Relaxed structures: P21/m HfSe3(001) on Fd-3m Si(100)

3 cells of HfSe3(001) on 4 of Si(100), with [100] along [001]; the film is strained by +1.0% and −2.8% in the plane and +1.4% along its normal. The learned potential PET-MAD placed the film on the substrate, for up to three pairs of terminations. DFT then relaxed up to 6 Å on each side of the interface, with the rest of the substrate held and the rest of the film rigid, and the same atoms of each slab alone.

The interface (8 H, 18 Hf, 54 Se and 68 Si atoms), relaxed in r2SCAN+rVV10:
148
Lattice="3.8403 3.8403 0 -7.6806 7.6806 0 0 0 64" pbc="T T F"
H -1.918 5.5 6.825
H 1.923 5.5 6.825
H -5.758 9.34 6.825
H -1.918 9.34 6.825
H -1.926 3.691 7.975
H 1.915 3.691 7.975
H -5.766 7.531 7.975
H -1.926 7.531 7.975
Si -1.92 2.223 8.199
Si 1.92 2.223 8.199
Si -5.761 6.063 8.199
Si -1.92 6.063 8.199
Si -0.001 1.896 9.49
Si -3.842 5.736 9.49
Si -0.001 5.736 9.49
Si -3.842 9.576 9.49
Si 0 3.818 10.847
Si -3.84 7.658 10.847
Si 0 7.658 10.847
Si -3.84 11.498 10.847
Si -1.921 3.842 12.203
Si 1.92 3.842 12.203
Si -5.761 7.683 12.203
Si -1.921 7.683 12.203
Si -1.92 1.92 13.557
Si 1.92 1.92 13.557
Si -5.76 5.76 13.557
Si -1.92 5.76 13.557
Si 0 1.92 14.915
Si -3.84 5.76 14.915
Si 0 5.76 14.915
Si -3.84 9.601 14.915
Si 0 0 16.273
Si -3.84 3.84 16.273
Si 0 3.84 16.273
Si -3.84 7.681 16.273
Si -1.92 3.84 17.631
Si 1.92 3.84 17.631
Si -5.76 7.681 17.631
Si -1.92 7.681 17.631
Si -1.92 1.92 18.988
Si 1.92 1.92 18.988
Si -5.76 5.76 18.988
Si -1.92 5.76 18.988
Si 0 1.92 20.346
Si -3.84 5.76 20.346
Si 0 5.76 20.346
Si -3.84 9.601 20.346
Si 0 0 21.704
Si -3.84 3.84 21.704
Si 0 3.84 21.704
Si -3.84 7.681 21.704
Si -1.92 3.84 23.062
Si 1.92 3.84 23.062
Si -5.76 7.681 23.062
Si -1.92 7.681 23.062
Si -1.92 1.92 24.419
Si 1.92 1.92 24.419
Si -5.76 5.76 24.419
Si -1.92 5.76 24.419
Si -0.014 1.946 25.73
Si -3.827 5.732 25.73
Si -3.84 9.601 25.809
Si 0 5.757 25.854
Si -0.052 0.072 27.101
Si -3.788 7.607 27.099
Si -0.03 3.768 27.188
Si -3.813 3.907 27.185
Si -5.76 7.678 28.357
Si 1.901 3.831 28.544
Si -1.902 7.685 28.543
Si -1.922 3.839 28.618
Si -5.01 9.512 29.568
Si -2.673 9.684 29.568
Si 1.226 5.71 29.776
Si -1.227 5.807 29.777
Se 0.35 3.606 31.835
Se -6.656 6.681 31.828
Se -0.353 7.906 31.835
Se -4.867 8.671 31.827
Se -1.548 1.717 31.882
Se -2.296 5.954 31.882
Hf 2.508 3.234 33.378
Hf -0.002 5.755 33.436
Hf -2.511 8.277 33.378
Se 0.624 1.273 34.374
Se -1.922 3.834 34.435
Se -4.468 6.396 34.374
Se -3.842 9.596 35.336
Se 1.291 4.467 35.407
Se -1.294 7.043 35.407
Hf -0.641 2.554 36.376
Hf -3.202 5.114 36.376
Hf -5.762 7.674 36.376
Se -0.159 0.413 38.037
Se 1.442 2.152 38.013
Se -2.72 2.973 38.037
Se -1.118 4.713 38.013
Se -5.28 5.533 38.037
Se -3.678 7.273 38.013
Se -0.402 2.715 41.343
Se 1.184 4.467 41.312
Se -2.962 5.275 41.343
Se -1.376 7.027 41.312
Se -5.523 7.835 41.343
Se -3.936 9.587 41.312
Hf 1.681 2.319 42.979
Hf -0.879 4.879 42.979
Hf -3.439 7.439 42.979
Se -0.24 0.397 43.933
Se -2.8 2.957 43.933
Se -5.36 5.517 43.933
Se 0.402 3.599 44.965
Se -2.158 6.159 44.965
Se -4.719 8.719 44.965
Hf -1.521 1.674 45.922
Hf -4.081 4.235 45.922
Hf -6.641 6.795 45.922
Se 0.563 1.273 47.558
Se 2.802 3.374 47.583
Se -1.997 3.833 47.558
Se 0.242 5.934 47.583
Se -4.557 6.394 47.558
Se -2.319 8.494 47.583
Se -1.282 1.836 50.889
Se 0.305 3.588 50.858
Se -3.842 4.396 50.889
Se -2.255 6.148 50.858
Se -6.402 6.956 50.889
Se -4.816 8.708 50.858
Hf 0.802 1.44 52.525
Hf -1.758 4 52.525
Hf -4.318 6.56 52.525
Se 2.724 3.362 53.478
Se 0.164 5.923 53.478
Se -2.397 8.483 53.478
Se -0.474 2.724 54.51
Se -3.034 5.285 54.51
Se -5.594 7.845 54.51
Hf 1.436 4.64 55.469
Hf -1.124 7.201 55.469
Hf -3.684 9.761 55.469
Se -0.297 0.371 57.095
Se 1.897 2.516 57.118
Se -2.857 2.932 57.095
Se -0.664 5.076 57.118
Se -5.417 5.492 57.095
Se -3.224 7.637 57.118

The strained slab of P21/m HfSe3(001) alone (18 Hf and 54 Se atoms), relaxed in r2SCAN+rVV10:
72
Lattice="3.8403 3.8403 0 -7.6806 7.6806 0 0 0 38.4" pbc="T T F"
Se 0.448 3.637 6.529
Se -2.113 6.197 6.53
Se -4.676 8.756 6.534
Se 2.111 5.314 6.552
Se -0.448 7.874 6.553
Se -3.01 10.433 6.551
Hf 2.555 3.19 8.181
Hf -0.005 5.75 8.181
Hf -2.565 8.31 8.181
Se 0.638 1.271 9.145
Se -1.922 3.832 9.145
Se -4.482 6.392 9.145
Se 1.277 4.47 10.174
Se -1.283 7.03 10.174
Se -3.843 9.591 10.174
Hf -0.644 2.549 11.13
Hf -3.204 5.109 11.13
Hf -5.764 7.669 11.13
Se -0.162 0.408 12.79
Se 1.44 2.148 12.766
Se -2.722 2.968 12.79
Se -1.121 4.708 12.766
Se -5.282 5.528 12.79
Se -3.681 7.268 12.766
Se -0.405 2.71 16.096
Se 1.182 4.462 16.066
Se -2.965 5.271 16.096
Se -1.379 7.022 16.066
Se -5.525 7.831 16.096
Se -3.939 9.582 16.066
Hf 1.679 2.314 17.733
Hf -0.881 4.874 17.733
Hf -3.441 7.435 17.733
Se -0.242 0.392 18.686
Se -2.802 2.952 18.686
Se -5.362 5.513 18.686
Se 0.399 3.594 19.718
Se -2.161 6.154 19.718
Se -4.721 8.714 19.718
Hf -1.523 1.67 20.675
Hf -4.083 4.23 20.675
Hf -6.643 6.79 20.675
Se 0.56 1.268 22.311
Se 2.799 3.369 22.336
Se -2 3.829 22.311
Se 0.239 5.929 22.336
Se -4.56 6.389 22.311
Se -2.321 8.49 22.336
Se -1.284 1.831 25.642
Se 0.302 3.583 25.611
Se -3.844 4.391 25.642
Se -2.258 6.143 25.611
Se -6.404 6.952 25.642
Se -4.818 8.703 25.611
Hf 0.8 1.435 27.278
Hf -1.76 3.995 27.278
Hf -4.321 6.555 27.278
Se 2.721 3.358 28.231
Se 0.161 5.918 28.231
Se -2.399 8.478 28.231
Se -0.476 2.72 29.263
Se -3.036 5.28 29.263
Se -5.597 7.84 29.263
Hf 1.434 4.636 30.222
Hf -1.126 7.196 30.222
Hf -3.686 9.756 30.222
Se -0.299 0.367 31.848
Se -2.86 2.927 31.848
Se -5.42 5.487 31.848
Se 1.894 2.511 31.871
Se -0.666 5.072 31.871
Se -3.226 7.632 31.871
